Relaxed structures: Pnma BaCO3(001) on R-3m AgScO2(0001)

1 cell of BaCO3(001) on 4 of AgScO2(0001), with [010] along [1-100]; the film is strained by +4.1% and +2.0% in the plane and −3.3% along its normal. The learned potential PET-MAD placed the film on the substrate, for up to three pairs of terminations. DFT then relaxed up to 6 Å on each side of the interface, with the rest of the substrate held and the rest of the film rigid, and the same atoms of each slab alone.

The interface (12 Ag, 10 Ba, 10 C, 54 O and 12 Sc atoms), relaxed in r2SCAN+rVV10:
98
Lattice="-4.7991 -2.7708 0 3.1994 -5.5415 0 0 0 51.84" pbc="T T F"
Ag -1.501 -6.401 6.543
Ag -3.1 -3.63 6.543
O -1.586 -8.298 7.936
O -3.185 -5.528 7.936
O -0.013 -5.542 8.016
O -1.613 -2.772 8.016
Sc 1.581 -4.622 8.949
Sc -0.019 -1.852 8.949
Sc 0.018 -7.371 9.073
Sc -1.582 -4.601 9.073
O -1.627 -6.477 10.038
O 1.623 -6.447 10.028
O -3.227 -3.706 10.038
O 0.023 -3.676 10.028
Ag -1.6 -6.465 12.09
Ag -3.199 -3.694 12.09
Ag 0 -3.694 12.09
Ag -1.6 -0.924 12.09
O -1.6 -6.465 14.157
O -3.199 -3.694 14.157
O 0 -3.694 14.157
O -1.6 -0.924 14.157
Sc 0 -5.542 15.185
Sc -1.6 -2.771 15.185
Sc 1.6 -2.771 15.185
Sc 0 0 15.185
O -1.6 -4.618 16.214
O 1.6 -4.618 16.214
O -3.199 -1.847 16.214
O 0 -1.847 16.214
Ag -1.6 -4.618 18.281
Ag 1.6 -4.618 18.281
Ag -3.199 -1.847 18.281
Ag 0 -1.847 18.281
O 1.608 -4.603 20.341
O 0 -1.834 20.343
O 0.002 -7.375 20.358
O -1.609 -4.618 20.355
Sc -3.232 -3.697 21.35
Sc -1.59 -6.466 21.39
Sc 1.621 -6.426 21.38
Sc 0.012 -3.689 21.35
O 3.173 -5.512 22.428
O -1.579 -2.769 22.367
O 0.028 -5.484 22.47
O 1.588 -2.811 22.452
Ag -2.837 -2.123 23.938
Ag -1.785 -4.628 23.974
Ba 1.338 -4.509 24.852
O -0.829 -6.62 25.314
O -3.095 -4.801 26.141
O -1.137 -3.707 26.085
C -0.633 -6.843 26.591
C -2.144 -4.18 26.756
O 0.417 -6.375 27.148
O -1.547 -7.466 27.234
O -2.195 -4.011 28.03
Ba -0.328 -1.788 28.026
Ba -1.066 -5.997 29.556
O 0.83 -3.698 29.568
O -1.837 -1.305 30.403
O 0.192 -0.407 30.38
C 0.786 -3.635 30.848
C -0.812 -0.866 31.054
O -0.235 -4.077 31.498
O 1.788 -3.177 31.523
O -0.772 -0.925 32.342
Ba -2.656 -3.229 32.354
O -0.586 -6.83 33.875
Ba 1.293 -4.529 33.862
O -3.155 -4.58 34.696
O -1.131 -3.679 34.708
C -0.552 -6.888 35.162
C -2.15 -4.119 35.367
O -1.555 -7.351 35.832
O 0.467 -6.449 35.821
O -2.185 -4.058 36.655
Ba -0.309 -1.759 36.668
Ba -1.058 -5.999 38.175
O 0.829 -3.693 38.188
O -1.837 -1.305 39.028
O 0.192 -0.407 39.005
C 0.786 -3.635 39.474
C -0.812 -0.866 39.68
O -0.235 -4.077 40.124
O 1.788 -3.177 40.149
Ba -2.667 -3.235 40.999
O -0.763 -0.94 40.961
O -0.624 -6.766 42.443
Ba 1.271 -4.534 42.454
O -3.112 -4.705 43.405
O -1.175 -3.593 43.412
C -0.541 -6.924 43.727
C -2.185 -4.082 44.079
O -1.481 -7.555 44.343
O 0.475 -6.441 44.355
Ba -0.364 -1.686 45.089
O -2.295 -3.897 45.326

The strained slab of Pnma BaCO3(001) alone (10 Ba, 10 C and 30 O atoms), relaxed in r2SCAN+rVV10:
50
Lattice="-4.7991 -2.7708 0 3.1994 -5.5415 0 0 0 33.6" pbc="T T F"
O -0.694 -6.663 6.747
Ba 1.236 -4.448 6.967
O -3.084 -4.77 7.714
O -1.129 -3.648 7.7
C -0.587 -6.838 7.998
C -2.143 -4.138 8.329
O -1.517 -7.46 8.673
O 0.421 -6.344 8.664
O -2.22 -3.987 9.615
Ba -0.331 -1.748 9.602
Ba -1.066 -5.99 11.058
O 0.838 -3.694 11.102
O -1.835 -1.291 11.939
O 0.194 -0.393 11.916
C 0.788 -3.621 12.384
C -0.811 -0.851 12.59
O -0.234 -4.063 13.034
O 1.789 -3.163 13.059
Ba -2.654 -3.215 13.891
O -0.77 -0.91 13.878
O -0.585 -6.816 15.411
Ba 1.294 -4.514 15.398
O -3.153 -4.565 16.233
O -1.129 -3.665 16.244
C -0.551 -6.874 16.698
C -2.149 -4.105 16.903
O -1.554 -7.337 17.369
O 0.469 -6.435 17.357
O -2.184 -4.044 18.191
Ba -0.307 -1.745 18.204
Ba -1.056 -5.985 19.712
O 0.831 -3.678 19.724
O 0.194 -0.393 20.542
O -1.835 -1.291 20.564
C 0.788 -3.621 21.01
C -0.811 -0.851 21.216
O -0.234 -4.063 21.66
O 1.789 -3.163 21.685
Ba -2.665 -3.221 22.536
O -0.761 -0.926 22.497
O -0.622 -6.752 23.98
Ba 1.273 -4.519 23.99
O -3.111 -4.691 24.941
O -1.173 -3.579 24.948
C -0.539 -6.91 25.263
C -2.183 -4.067 25.615
O -1.479 -7.541 25.879
O 0.477 -6.427 25.891
Ba -0.362 -1.671 26.625
O -2.294 -3.882 26.862
